Relaxed structures: amorphous La50Zr36Sc14 oxide

A learned potential made each cell by melting and quenching, and DFT then relaxed it at 0 K.

A cell of the glass, with its volume free (La19O64Sc5Zr14), relaxed in r2SCAN+rVV10:
102
Lattice="11.3573 0 0 0 11.3573 0 0 0 11.3573" pbc="T T T"
O 1.208 0.81 0.238
La 9.457 5.84 0.206
O 1.281 3.769 0.375
O 2.669 6.748 0.356
O 5.745 2.691 0.525
O 4.068 0.029 0.596
O 10.065 8.122 0.739
O 8.627 1.72 0.806
O 5.103 5.613 0.834
O 7.14 7.79 0.838
Zr 0.827 7.935 0.932
La 3.092 2.441 0.974
O 7.387 10.489 1.002
O 10.312 3.822 1.301
La 9.747 11.042 1.592
La 6.033 0.853 2.029
O 0.298 6.286 2.126
O 0.215 9.629 2.107
La 2.227 10.701 2.126
O 8.353 5.482 2.235
Sc 6.563 6.284 2.173
Zr 3.432 6.498 2.194
Zr 0.653 4.201 2.32
O 2.433 8.356 2.315
O 2.856 4.514 2.429
O 5.011 7.853 2.388
Sc 6.776 9.146 2.491
O 1.374 2.292 2.838
La 8.662 3.217 2.811
O 4.201 1.795 3.254
La 9.881 7.674 3.348
O 10.025 1.079 3.433
O 8.58 9.964 3.512
O 5.414 10.466 3.591
O 7.368 7.613 3.686
O 5.651 5.505 3.849
O 7.313 1.463 3.866
O 10.777 3.869 3.965
O 2.842 6.436 4.293
O 2.607 10.774 4.438
La 4.097 4.052 4.483
La 4.032 8.654 4.575
Zr 8.664 0.241 4.746
La 0.368 1.807 4.841
Zr 4.293 0.695 5.003
O 7.843 4.261 5.023
O 9.313 6.421 5.147
O 0.247 7.89 5.088
Zr 7.189 6.287 5.297
Sc 9.774 4.509 5.654
Zr 1.449 6.55 5.859
O 5.004 2.327 6.004
O 10.404 10.892 5.951
O 2.506 1.492 6.081
O 9.568 2.125 6.072
O 5.384 7.612 6.115
O 0.292 4.889 6.388
O 4.453 10.522 6.374
O 7.612 0.259 6.5
O 3.333 4.885 6.615
O 2.759 7.881 6.799
La 2.071 10.588 6.844
La 7.176 2.862 6.894
O 7.838 7.606 6.878
O 6.282 5.305 6.967
La 10.043 8.438 6.966
Zr 4.376 6.358 7.446
La 6.461 9.65 7.456
O 9.055 4.905 7.553
Zr 9.646 0.546 7.668
O 0.456 7.056 7.715
La 3.122 2.798 8.06
O 8.867 10.077 8.287
Zr 10.947 5.308 8.438
O 0.671 9.579 8.379
O 0.085 0.985 8.484
Zr 7.556 6.217 8.555
O 8.663 1.889 8.803
O 1.2 4.062 8.874
O 2.698 0.433 8.971
O 5.864 2.873 9.003
O 2.955 6.33 8.987
Zr 1.786 7.954 9.135
O 5.399 5.933 9.211
O 9.363 7.043 9.192
O 6.796 8.074 9.293
O 3.7 8.953 9.334
O 5.936 10.868 9.456
O 10.12 4.377 9.973
Sc 4.057 10.799 10.018
Zr 0.724 11.03 9.977
La 7.177 1.268 10.33
O 3.595 3.757 10.317
O 0.559 6.664 10.318
Sc 2.062 5.113 10.432
O 7.491 5.114 10.366
Zr 5.62 4.235 10.539
La 8.546 9.047 10.491
O 10.163 11.025 10.582
La 10.702 2.468 10.769
La 5.083 7.641 10.848
O 1.53 9.304 10.87

A cell of the glass, with its volume free (La19O62Sc5Zr13), relaxed in r2SCAN+rVV10:
99
Lattice="11.3009 0 0 0 11.3009 0 0 0 11.3009" pbc="T T T"
O 9.319 0.064 0.116
O 3.924 1.712 0.251
Sc 1.116 4.967 0.313
O 7.877 2.768 0.36
O 6.552 0.283 0.505
O 9.249 5.436 0.487
Sc 2.285 0.64 0.751
O 0.477 10.876 1.084
O 3.664 7.659 1.204
La 5.042 9.926 1.182
O 0.387 6.713 1.32
O 2.847 4.732 1.356
La 1.596 8.758 1.426
Zr 7.61 6.307 1.531
La 5.549 2.688 1.616
La 8.553 9.732 1.652
La 9.743 3.177 1.779
O 6.246 7.739 1.817
O 1.271 2.065 1.855
O 9.375 7.544 2.033
O 6.138 4.944 2.353
O 0.214 4.539 2.519
O 2.919 10.724 2.587
Zr 2.132 3.593 2.902
O 8.727 5.153 3.101
La 4.324 6.342 3.079
O 6.852 10.179 3.11
Zr 10.588 6.322 3.235
La 0.473 0.507 3.429
O 7.044 2.569 3.42
O 3.966 2.778 3.363
O 9.867 10.365 3.548
O 9.935 1.941 3.748
O 0.481 7.913 3.851
Zr 7.08 4.463 4.214
O 2.695 5.113 4.285
La 7.939 0.638 4.406
O 1.42 2.443 4.64
O 6.307 6.375 4.691
O 9.162 7.588 4.702
La 3.63 10.235 4.747
O 3.812 7.894 4.867
La 6.918 8.652 5.1
Zr 10.395 9.124 5.104
O 11.021 5.478 5.172
O 1.098 10.225 5.345
O 5.779 11.015 5.428
La 10.736 3.135 5.716
La 1.755 6.791 5.666
La 3.475 3.013 5.785
O 8.369 3.943 5.758
O 5.658 4.074 5.753
O 8.737 10.012 6.065
O 3.158 0.446 6.396
O 10.678 0.759 6.389
O 7.678 1.269 6.674
La 9.236 6.14 6.788
O 10.946 7.939 6.751
Zr 1.26 0.219 7.002
La 5.326 6.222 7.009
O 3.084 5.094 7.127
O 7.38 7.487 7.104
Zr 6.91 3.116 7.162
Zr 5.757 0.069 7.441
O 5.097 2.155 7.44
O 5.378 9.314 7.463
Sc 9.179 0.087 7.607
O 1.454 2.224 7.647
O 7.065 4.987 7.99
O 1.995 7.623 7.967
O 10.28 3.992 8.076
O 1.188 10.212 8.551
Zr 0.143 8.256 8.683
O 9.921 9.863 8.785
O 7.386 11.058 8.807
Sc 2.417 5.805 8.891
O 4.394 0.089 8.954
O 7.236 2.524 9.117
O 9.681 7.023 9.11
La 7.621 8.694 9.081
La 3.606 9.251 9.097
O 10.045 1.261 9.219
Zr 0.181 2.855 9.257
La 3.527 2.137 9.352
O 4.183 6.552 9.37
O 1.947 4.025 9.819
La 8.333 4.453 9.907
O 0.772 6.476 10.063
O 1.283 1.154 10.256
Zr 11.071 10.998 10.381
Zr 7.796 1.063 10.498
O 5.544 8.74 10.48
O 11.277 8.91 10.778
O 10.907 3.618 11.022
O 6.655 5.753 11.079
Sc 5.053 6.948 11.132
Zr 10.181 7.154 11.223
O 8.36 8.123 11.199
O 2.964 10.097 11.23

A cell of the glass, with its volume free (La18O62Sc6Zr13), relaxed in r2SCAN+rVV10:
99
Lattice="11.3069 0 0 0 11.3069 0 0 0 11.3069" pbc="T T T"
O 6.185 4.268 0.104
O 1.792 6.624 0.116
O 9.404 8.567 0.105
La 8.332 5.545 0.302
O 0.849 1.752 0.447
La 1.42 4.336 0.693
O 0.84 9.113 1.011
Zr 1.621 11.28 1.243
Zr 2.733 8.001 1.429
O 8.961 0.377 1.55
La 4.819 2.799 1.476
O 10.616 6.44 1.541
O 3.428 0.766 1.674
O 8.608 3.741 1.848
O 7.457 9.414 1.825
O 4.538 7.327 2.313
O 2.998 3.823 2.474
O 7.622 6.475 2.617
La 9.525 8.304 2.58
O 2.78 9.778 2.571
O 0.214 3.873 2.691
La 10.022 2.124 2.801
Sc 6.311 8.096 2.838
O 1.783 6.748 2.91
O 0.752 0.552 2.961
O 5.804 1.009 2.97
O 5.656 4.063 3.257
Zr 7.6 4.517 3.383
Zr 4.236 11.06 3.451
La 7.647 11.191 3.487
Zr 0.193 5.672 3.71
La 3.747 5.667 3.858
O 5.792 9.753 3.972
La 1.728 2.504 4.16
O 9.986 10.131 4.152
O 7.993 2.51 4.314
O 9.477 4.862 4.489
O 10.472 7.25 4.524
La 1.188 9.774 4.523
O 3.703 1.359 4.586
O 7.916 8.322 4.692
O 1.535 4.825 4.974
O 10.705 2.37 5.149
O 3.442 10.07 5.223
La 5.665 2.649 5.374
O 7.077 5.015 5.404
O 4.814 7.361 5.499
O 1.427 0.53 5.712
Zr 8.677 6.487 5.681
O 4.269 4.51 5.818
O 1.704 7.999 6.025
Sc 6.239 8.759 5.977
Zr 9.005 3.271 6.09
Zr 9.454 9.704 6.062
O 9.163 0.389 6.445
O 5.41 0.53 6.427
Zr 3.356 0.37 6.569
Sc 11.072 1.081 6.738
Sc 5.531 5.791 6.842
Sc 3.507 8.331 6.83
O 7.076 7.086 6.984
O 9.664 7.795 7.011
O 7.355 2.589 7.124
O 9.118 5.082 7.146
O 7.733 9.639 7.083
O 11.218 9.977 7.078
O 3.018 2.269 7.348
La 2.461 4.653 7.306
Sc 0.326 7.688 7.379
O 0.483 5.757 7.623
O 10.223 2.777 7.724
O 5.185 9.18 7.682
O 3.694 6.599 7.924
La 7.123 0.289 7.997
O 2.748 10.25 7.978
O 5.399 4.63 8.484
O 0.694 0.987 8.583
Zr 10.413 4.726 8.726
La 8.066 7.949 8.954
Zr 0.867 10.352 9.111
O 0.654 8.321 9.279
La 6.704 3.071 9.538
O 5.008 1.097 9.604
La 2.75 1.928 9.693
O 0.681 3.812 9.684
La 4.581 10.003 9.813
O 10.003 6.394 9.908
O 8.965 3.877 10.024
O 7.083 9.877 9.975
O 8.166 0.998 10.111
La 10.349 1.843 10.142
O 10.424 10.717 10.218
La 4.632 5.956 10.302
O 6.779 6.74 10.286
O 2.258 10.93 10.525
O 3.427 3.789 10.907
Zr 11.266 7.582 11.118
O 3.925 8.293 11.144
Zr 8.549 10.499 11.247

A cell of the glass, with its volume free (La19O64Sc5Zr14), relaxed in r2SCAN+rVV10:
102
Lattice="11.3971 0 0 0 11.3971 0 0 0 11.3971" pbc="T T T"
Zr 4.095 0.939 0.08
O 8.804 7.832 0.068
O 8.033 3.564 0.233
O 9.797 1.374 0.314
La 1.979 4.458 0.308
La 4.643 8.396 0.42
Sc 0.822 9.621 0.729
O 6.396 9.893 0.836
Zr 9.912 3.493 1.014
O 3.265 2.634 1.098
Sc 10.255 6.714 1.18
O 0.676 0.349 1.33
O 5.806 1.613 1.426
O 6.724 7.077 1.445
Zr 8.08 8.983 1.602
O 10.25 9.543 1.556
O 0.556 3.987 2.002
O 3.757 5.14 2.032
O 4.04 11.147 1.975
O 8.151 11.25 1.975
Sc 10.109 0.323 2.192
Zr 4.861 3.463 2.264
O 9.297 5.046 2.394
Zr 6.124 11.227 2.469
O 1.392 9.167 2.656
O 9.724 2.302 2.803
Sc 7.525 5.946 2.835
O 0.144 6.788 2.822
O 4.199 8.38 2.824
O 9.035 7.668 2.878
La 1.851 1.974 3.053
O 6.552 4.147 3.131
La 2.471 6.766 3.31
O 6.902 9.439 3.418
Sc 2.998 10.162 3.363
Zr 10.863 8.664 3.531
O 4.125 2.841 3.942
O 10.395 10.638 3.979
La 11.012 4.622 4.136
O 6.537 0.685 4.277
La 8.021 2.54 4.423
O 2.423 0.321 4.511
O 6.633 6.478 4.536
Zr 5.624 8.224 4.481
O 0.48 2.565 4.705
O 1.883 5.144 4.746
O 4.241 9.826 4.962
O 1.284 8.172 5.289
La 8.306 10.374 5.267
O 3.978 7.166 5.39
O 9.883 8.341 5.372
La 4.942 4.798 5.495
La 4.684 0.632 6.025
O 9.285 1.336 6.045
O 7.468 4.093 6.052
O 6.74 8.75 6.106
O 10.495 5.382 6.417
Zr 3.106 8.786 6.39
La 0.677 1.258 6.476
La 8.281 6.58 6.621
Zr 11.295 8.967 6.725
La 1.396 5.644 6.921
O 5.224 2.843 7.035
O 1.542 10.117 6.973
O 7.084 11.396 7.103
O 6.013 5.909 7.337
O 10.024 10.386 7.341
O 2.917 1.076 7.468
O 3.534 4.979 7.53
O 4.311 9.988 7.527
O 1.103 3.336 7.626
Zr 8.862 0.725 7.947
Zr 6.828 3.817 8.002
O 2.926 7.657 8.162
O 0.172 7.9 8.371
O 8.319 8.02 8.453
La 6.453 9.545 8.503
La 3.363 2.904 8.632
O 8.384 5.072 8.602
O 10.72 1.432 8.802
O 8.016 2.37 8.808
Zr 4.614 6.22 8.819
La 10.538 4.005 8.89
La 2.625 10.558 9.111
O 1.053 5.421 9.523
O 5.639 4.621 9.573
O 8.262 10.917 9.594
O 5.753 7.584 9.827
La 9.821 9.071 9.764
Zr 1.608 7.313 9.898
O 5.14 1.899 10.151
O 0.326 10.487 10.262
O 2.314 1.2 10.36
O 4.508 10.604 10.466
La 7.604 5.905 10.639
O 3.31 6.332 10.582
Zr 0.173 1.096 10.702
O 0.141 3.132 10.925
La 7.455 1.42 11.021
O 2.433 8.94 11.027
O 10.003 5.286 11.22
O 0.206 7.697 11.352

A cell of the glass, with its volume free (La19O64Sc5Zr14), relaxed in r2SCAN+rVV10:
102
Lattice="11.4968 0 0 0 11.4968 0 0 0 11.4968" pbc="T T T"
Zr 2.293 6.189 0.139
O 5.633 10.146 0.2
O 10.528 5.518 0.362
O 8.937 0.15 0.466
La 8.134 5.473 0.45
Zr 4.675 0.471 0.579
O 3.486 2.327 0.68
O 6.418 1.448 0.822
O 3.594 7.827 0.789
O 0.991 7.726 0.926
La 8.053 9.619 1.08
Zr 8.389 1.873 1.232
Zr 1.736 0.72 1.462
O 10.156 8.681 1.463
La 4.855 4.307 1.59
O 6.222 6.182 1.64
O 11.45 11.263 1.594
O 2.144 5.116 1.877
O 2.129 10.023 2.033
O 9.935 2.591 2.28
Zr 0.291 9.286 2.442
O 4.049 0.317 2.479
O 7.327 3.282 2.535
La 11.356 5.954 2.452
La 4.393 9.234 2.733
O 8.895 5.754 2.801
O 6.75 8.977 2.96
O 1.38 1.522 3.282
O 8.157 0.171 3.393
Sc 9.008 3.893 3.468
O 4.362 3.306 3.616
La 10.41 0.911 3.848
La 5.888 1.57 3.794
La 7.01 6.845 3.875
O 0.895 7.709 3.893
O 4.414 7.261 4.006
O 11.196 4.298 4.161
O 11.384 10.267 4.226
La 2.23 3.581 4.281
O 8.822 8.496 4.473
O 5.635 10.777 4.535
Zr 7.62 10.092 4.686
O 3.145 9.506 4.839
La 1.969 11.4 4.894
Zr 2.704 7.371 5.13
O 8.952 2.941 5.185
O 2.551 5.449 5.691
O 11.284 1.894 5.767
La 10.698 8.337 5.802
O 6.163 1.664 6.033
Sc 4.79 9.805 6.05
O 2.569 1.862 6.062
Zr 10.619 3.95 6.112
O 10.131 5.956 6.178
O 6.606 8.97 6.245
O 7.023 6.173 6.317
O 8.656 10.851 6.417
O 4.071 8.012 6.733
O 1.338 7.728 6.789
O 0.971 11.015 7.023
La 8.129 1.79 7.138
Zr 0.756 1.496 7.521
Zr 5.877 7.312 7.488
La 4.385 1.779 7.569
O 0.555 3.756 7.603
O 9.047 8.046 7.61
O 4.24 10.854 7.647
O 9.208 3.924 7.701
Zr 8.732 5.969 7.717
La 2.166 5.581 8.11
Zr 8.159 9.808 8.198
La 2.155 9.345 8.262
O 6.4 2.996 8.537
O 4.465 6.239 8.502
O 10.639 1.525 8.741
O 7.199 0.141 8.899
O 2.196 1.411 8.932
O 3.687 3.647 8.897
O 6.392 8.88 8.882
O 6.955 6.037 9.019
O 9.944 5.952 9.318
Zr 5.42 4.63 9.409
Sc 5.254 10.553 9.422
O 9.393 9.809 9.737
La 10.683 3.835 9.91
O 1.667 7.139 9.861
O 3.806 9.21 9.909
O 4.933 1.04 10.027
Sc 6.781 1.959 10.206
O 0.771 9.708 10.235
O 1.525 4.445 10.396
Zr 2.507 2.674 10.457
La 10.807 0.036 10.577
La 10.68 7.781 10.621
O 8.688 2.773 10.964
O 4.147 5.49 11.034
La 5.48 7.628 10.961
O 6.241 3.874 11.082
O 0.848 1.851 11.422
O 7.92 7.666 11.355
O 2.831 11.3 11.437
Sc 2.364 9.284 11.455

A cell of the glass, with its volume free (La19O62Sc5Zr13), relaxed in r2SCAN+rVV10:
99
Lattice="11.2797 0 0 0 11.2797 0 0 0 11.2797" pbc="T T T"
O 8.646 8.227 0.371
O 7.967 0.348 0.709
La 5.801 1.804 1.183
O 4.286 3.62 1.284
O 5.598 6.371 1.349
La 0.083 9.462 1.341
O 2.484 6.471 1.415
Zr 4.011 7.88 1.405
Zr 10.011 3.69 1.452
O 0.765 4.239 1.5
O 2.683 9.455 1.512
La 2.145 2.246 1.673
O 8.064 4.174 1.749
La 8.105 6.551 1.797
O 5.595 9.175 1.945
O 10.114 1.835 2.272
O 1.088 0.043 2.539
Sc 8.564 0.593 2.67
O 3.878 1.003 2.682
O 11.22 7.426 2.653
O 7.149 1.994 3.064
La 4.821 5.031 3.139
Zr 0.809 5.652 3.062
O 10.169 4.944 3.167
Sc 2.861 10.622 3.35
O 10.009 10.344 3.426
O 4.309 7.454 3.725
O 0.973 2.574 3.798
O 7.588 7.756 3.81
O 7.247 10.615 3.849
O 2.637 5.178 3.906
Zr 5.938 8.996 3.951
Zr 0.056 0.787 4.129
La 8.478 3.721 4.301
O 1.889 8.761 4.591
O 4.48 10.316 4.627
O 9.238 1.338 4.676
O 6.702 5.311 4.748
O 4.836 3.362 4.786
La 5.857 1.115 4.853
La 10.794 8.265 4.945
O 1.946 0.406 5.03
Zr 2.808 7.053 5.135
O 0.794 6.262 5.209
Sc 8.765 10.63 5.241
La 2.652 2.749 5.331
O 9.378 6.332 5.745
Sc 7.507 7.014 5.739
O 10.351 3.642 5.969
O 6.12 8.509 6.088
O 10.69 11.005 6.082
O 7.152 2.996 6.363
Zr 5.735 4.401 6.435
O 3.698 5.377 6.433
O 8.766 9.022 6.477
O 7.447 0.231 6.572
O 4.382 1.314 6.579
La 3.22 10.532 6.745
Zr 10.673 5.337 6.848
O 3.055 7.96 6.982
La 9.287 1.927 7.114
O 6.545 6.031 7.302
O 11.149 7.855 7.409
O 1.763 3.052 7.463
Sc 7.158 9.785 7.59
Zr 2.866 4.597 8.17
O 0.995 5.608 8.186
O 5.192 10.125 8.243
O 4.8 3.825 8.323
La 5.102 7.589 8.283
La 10.654 10.08 8.255
O 9.409 4.831 8.458
Zr 1.561 7.662 8.472
La 5.628 1.46 8.621
O 1.742 9.693 8.635
O 3.045 0.834 8.76
O 10.906 1.178 8.804
O 8.116 2.116 9.072
O 7.195 8.318 9.073
O 8.391 10.725 9.115
Zr 1.507 1.907 9.278
O 3.17 6.325 9.353
La 9.112 7.119 9.659
O 2.27 3.692 10.039
Zr 8.341 3.958 10.055
O 0.437 7.744 10.214
Zr 9.27 0.766 10.444
O 7.325 5.701 10.361
La 3.205 10.494 10.501
O 6.416 3.145 10.617
O 5.243 0.294 10.753
La 5.082 4.965 10.794
O 4.508 8.397 10.768
O 10.577 10.588 10.797
O 9.786 2.72 10.93
La 1.109 5.622 10.943
O 1.737 1.022 11.08
La 6.755 9.6 11.07
O 9.881 5.337 11.267
